Relaxed structures: Mg5YPt

In Mg5YPt, one Mg atom in 30 (10-fold site) was replaced by Ca, Cu or Cd. All runs used one cell of 42 atoms, in which the atoms and the lattice relaxed.

Mg5YPt (Cmcm), relaxed in r2SCAN:
{"group": "Cmcm", "cell": {"a": 4.283, "b": 10.101, "c": 14.25}, "sites": [["Mg", "4a", 0, 0, 0], ["Mg", "8f", 0, 0.2988, 0.5752], ["Mg", "8f", 0, 0.3976, 0.1419], ["Pt", "4c", 0, 0.1878, 0.75], ["Y", "4c", 0, 0.1065, 0.25]]}

Mg5YPt (Cmcm), relaxed in PBEsol:
{"group": "Cmcm", "cell": {"a": 4.265, "b": 10.026, "c": 14.206}, "sites": [["Mg", "4a", 0, 0, 0], ["Mg", "8f", 0, 0.3, 0.5754], ["Mg", "8f", 0, 0.3982, 0.1422], ["Pt", "4c", 0, 0.1885, 0.75], ["Y", "4c", 0, 0.1068, 0.25]]}

Mg5YPt (Cmcm), relaxed in HSE06:
{"group": "Cmcm", "cell": {"a": 4.289, "b": 10.113, "c": 14.304}, "sites": [["Mg", "4a", 0, 0, 0], ["Mg", "8f", 0, 0.2988, 0.5757], ["Mg", "8f", 0, 0.3979, 0.1424], ["Pt", "4c", 0, 0.1877, 0.75], ["Y", "4c", 0, 0.1073, 0.25]]}

Ca substituting for Mg (10-fold site) in Mg5YPt (Cmcm), 1 in 30, relaxed in r2SCAN:
{"group": "C2/m", "cell": {"a": 10.168, "b": 12.867, "c": 14.333, "beta": 90.22}, "sites": [["Ca", "2a", 0, 0, 0], ["Mg", "2c", 0, 0, 0.5], ["Mg", "4g", 0, 0.3259, 0], ["Mg", "4h", 0, 0.3339, 0.5], ["Mg", "4i", 0.1014, 0.5, 0.6403], ["Mg", "4i", 0.1045, 0.5, 0.858], ["Mg", "4i", 0.1919, 0.5, 0.0761], ["Mg", "4i", 0.2024, 0.5, 0.4232], ["Mg", "8j", 0.1023, 0.1661, 0.6403], ["Mg", "8j", 0.1031, 0.1691, 0.8524], ["Mg", "8j", 0.2013, 0.1671, 0.4262], ["Mg", "8j", 0.2073, 0.1698, 0.0787], ["Pt", "4i", 0.1852, 0, 0.7523], ["Pt", "8j", 0.1861, 0.3332, 0.7459], ["Y", "4i", 0.1093, 0, 0.2533], ["Y", "8j", 0.1068, 0.3345, 0.2518]]}

Ca substituting for Mg (10-fold site) in Mg5YPt (Cmcm), 1 in 30, relaxed in PBEsol:
{"group": "C2/m", "cell": {"a": 10.081, "b": 12.814, "c": 14.28, "beta": 90.14}, "sites": [["Ca", "2a", 0, 0, 0], ["Mg", "2c", 0, 0, 0.5], ["Mg", "4g", 0, 0.3268, 0], ["Mg", "4h", 0, 0.334, 0.5], ["Mg", "4i", 0.1011, 0.5, 0.6408], ["Mg", "4i", 0.104, 0.5, 0.8577], ["Mg", "4i", 0.1917, 0.5, 0.0762], ["Mg", "4i", 0.201, 0.5, 0.4231], ["Mg", "8j", 0.1018, 0.1661, 0.6408], ["Mg", "8j", 0.1021, 0.169, 0.8528], ["Mg", "8j", 0.2, 0.1671, 0.4259], ["Mg", "8j", 0.2055, 0.1696, 0.0787], ["Pt", "4i", 0.1861, 0, 0.7521], ["Pt", "8j", 0.1869, 0.3333, 0.7463], ["Y", "4i", 0.1092, 0, 0.253], ["Y", "8j", 0.1072, 0.3345, 0.2517]]}

Ca substituting for Mg (10-fold site) in Mg5YPt (Cmcm), 1 in 30, relaxed in HSE06:
{"group": "C2/m", "cell": {"a": 10.181, "b": 12.883, "c": 14.392, "beta": 90.25}, "sites": [["Ca", "2a", 0, 0, 0], ["Mg", "2c", 0, 0, 0.5], ["Mg", "4g", 0, 0.3256, 0], ["Mg", "4h", 0, 0.334, 0.5], ["Mg", "4i", 0.1013, 0.5, 0.6407], ["Mg", "4i", 0.1041, 0.5, 0.8576], ["Mg", "4i", 0.1919, 0.5, 0.0766], ["Mg", "4i", 0.2023, 0.5, 0.4226], ["Mg", "8j", 0.1021, 0.166, 0.6406], ["Mg", "8j", 0.1026, 0.169, 0.8518], ["Mg", "8j", 0.2014, 0.1671, 0.4258], ["Mg", "8j", 0.2074, 0.1698, 0.0794], ["Pt", "4i", 0.1853, 0, 0.7521], ["Pt", "8j", 0.1861, 0.3332, 0.7456], ["Y", "4i", 0.11, 0, 0.253], ["Y", "8j", 0.1075, 0.3345, 0.2517]]}

Cu substituting for Mg (10-fold site) in Mg5YPt (Cmcm), 1 in 30, relaxed in r2SCAN:
{"group": "C2/m", "cell": {"a": 10.047, "b": 12.815, "c": 14.154, "beta": 90.64}, "sites": [["Cu", "2a", 0, 0, 0], ["Mg", "2c", 0, 0, 0.5], ["Mg", "4g", 0, 0.3358, 0], ["Mg", "4h", 0, 0.3327, 0.5], ["Mg", "4i", 0.0987, 0.5, 0.1405], ["Mg", "4i", 0.1009, 0.5, 0.3562], ["Mg", "4i", 0.2006, 0.5, 0.5747], ["Mg", "4i", 0.209, 0.5, 0.9272], ["Mg", "8j", 0.0974, 0.1611, 0.1352], ["Mg", "8j", 0.1018, 0.1672, 0.3561], ["Mg", "8j", 0.1975, 0.1618, 0.9278], ["Mg", "8j", 0.2019, 0.1668, 0.5764], ["Pt", "4i", 0.1874, 0, 0.2501], ["Pt", "8j", 0.1865, 0.3331, 0.2459], ["Y", "4i", 0.108, 0, 0.7511], ["Y", "8j", 0.1088, 0.3324, 0.7536]]}

Cu substituting for Mg (10-fold site) in Mg5YPt (Cmcm), 1 in 30, relaxed in PBEsol:
{"group": "C2/m", "cell": {"a": 9.975, "b": 12.735, "c": 14.126, "beta": 90.55}, "sites": [["Cu", "2a", 0, 0, 0], ["Mg", "2c", 0, 0, 0.5], ["Mg", "4g", 0, 0.3356, 0], ["Mg", "4h", 0, 0.3326, 0.5], ["Mg", "4i", 0.0985, 0.5, 0.1408], ["Mg", "4i", 0.1005, 0.5, 0.3558], ["Mg", "4i", 0.1992, 0.5, 0.5747], ["Mg", "4i", 0.2074, 0.5, 0.9269], ["Mg", "8j", 0.0979, 0.1611, 0.1357], ["Mg", "8j", 0.1014, 0.1671, 0.3558], ["Mg", "8j", 0.1955, 0.1609, 0.9277], ["Mg", "8j", 0.2007, 0.1668, 0.5767], ["Pt", "4i", 0.1891, 0, 0.2502], ["Pt", "8j", 0.1877, 0.333, 0.2458], ["Y", "4i", 0.1077, 0, 0.7511], ["Y", "8j", 0.1084, 0.3322, 0.7536]]}

Cu substituting for Mg (10-fold site) in Mg5YPt (Cmcm), 1 in 30, relaxed in HSE06:
{"group": "C2/m", "cell": {"a": 10.065, "b": 12.835, "c": 14.214, "beta": 90.62}, "sites": [["Cu", "2a", 0, 0, 0], ["Mg", "2c", 0, 0, 0.5], ["Mg", "4g", 0, 0.3356, 0], ["Mg", "4h", 0, 0.3326, 0.5], ["Mg", "4i", 0.0989, 0.5, 0.1408], ["Mg", "4i", 0.1006, 0.5, 0.3559], ["Mg", "4i", 0.2005, 0.5, 0.5753], ["Mg", "4i", 0.2083, 0.5, 0.9267], ["Mg", "8j", 0.0978, 0.1616, 0.1361], ["Mg", "8j", 0.1016, 0.1671, 0.3557], ["Mg", "8j", 0.1981, 0.1624, 0.9271], ["Mg", "8j", 0.202, 0.1668, 0.5768], ["Pt", "4i", 0.1872, 0, 0.2499], ["Pt", "8j", 0.1864, 0.3331, 0.2461], ["Y", "4i", 0.1089, 0, 0.7511], ["Y", "8j", 0.1094, 0.3326, 0.7535]]}

Cd substituting for Mg (10-fold site) in Mg5YPt (Cmcm), 1 in 30, relaxed in r2SCAN:
{"group": "C2/m", "cell": {"a": 10.083, "b": 12.837, "c": 14.246, "beta": 90.03}, "sites": [["Cd", "2a", 0, 0, 0], ["Mg", "2c", 0, 0, 0.5], ["Mg", "4g", 0, 0.3357, 0], ["Mg", "4h", 0, 0.3331, 0.5], ["Mg", "4i", 0.1021, 0.5, 0.8579], ["Mg", "4i", 0.1024, 0.5, 0.6425], ["Mg", "4i", 0.2006, 0.5, 0.4254], ["Mg", "4i", 0.2037, 0.5, 0.0753], ["Mg", "8j", 0.102, 0.1656, 0.8593], ["Mg", "8j", 0.1026, 0.167, 0.6424], ["Mg", "8j", 0.1993, 0.1657, 0.0743], ["Mg", "8j", 0.2011, 0.1666, 0.4243], ["Pt", "4i", 0.1891, 0, 0.7487], ["Pt", "8j", 0.1891, 0.3336, 0.7512], ["Y", "4i", 0.1055, 0, 0.2497], ["Y", "8j", 0.1063, 0.333, 0.2492]]}

Cd substituting for Mg (10-fold site) in Mg5YPt (Cmcm), 1 in 30, relaxed in PBEsol:
{"group": "C2/m", "cell": {"a": 10.01, "b": 12.765, "c": 14.206, "beta": 90.01}, "sites": [["Cd", "2a", 0, 0, 0], ["Mg", "2c", 0, 0, 0.5], ["Mg", "4g", 0, 0.3355, 0], ["Mg", "4h", 0, 0.333, 0.5], ["Mg", "4i", 0.1016, 0.5, 0.8577], ["Mg", "4i", 0.102, 0.5, 0.6428], ["Mg", "4i", 0.1992, 0.5, 0.4253], ["Mg", "4i", 0.2023, 0.5, 0.0754], ["Mg", "8j", 0.1017, 0.1653, 0.8591], ["Mg", "8j", 0.1022, 0.167, 0.6427], ["Mg", "8j", 0.1978, 0.1654, 0.0744], ["Mg", "8j", 0.1998, 0.1666, 0.4241], ["Pt", "4i", 0.1901, 0, 0.7487], ["Pt", "8j", 0.1899, 0.3335, 0.7513], ["Y", "4i", 0.1055, 0, 0.2498], ["Y", "8j", 0.1062, 0.3329, 0.2492]]}

Cd substituting for Mg (10-fold site) in Mg5YPt (Cmcm), 1 in 30, relaxed in HSE06:
{"group": "C2/m", "cell": {"a": 10.098, "b": 12.855, "c": 14.304, "beta": 90.05}, "sites": [["Cd", "2a", 0, 0, 0], ["Mg", "2c", 0, 0, 0.5], ["Mg", "4g", 0, 0.3356, 0], ["Mg", "4h", 0, 0.3331, 0.5], ["Mg", "4i", 0.1021, 0.5, 0.6429], ["Mg", "4i", 0.1022, 0.5, 0.8574], ["Mg", "4i", 0.2005, 0.5, 0.425], ["Mg", "4i", 0.2031, 0.5, 0.0759], ["Mg", "8j", 0.102, 0.1657, 0.8587], ["Mg", "8j", 0.1024, 0.167, 0.6427], ["Mg", "8j", 0.1995, 0.166, 0.0749], ["Mg", "8j", 0.201, 0.1666, 0.4239], ["Pt", "4i", 0.1891, 0, 0.7487], ["Pt", "8j", 0.1891, 0.3336, 0.7511], ["Y", "4i", 0.1062, 0, 0.2501], ["Y", "8j", 0.1069, 0.333, 0.2495]]}
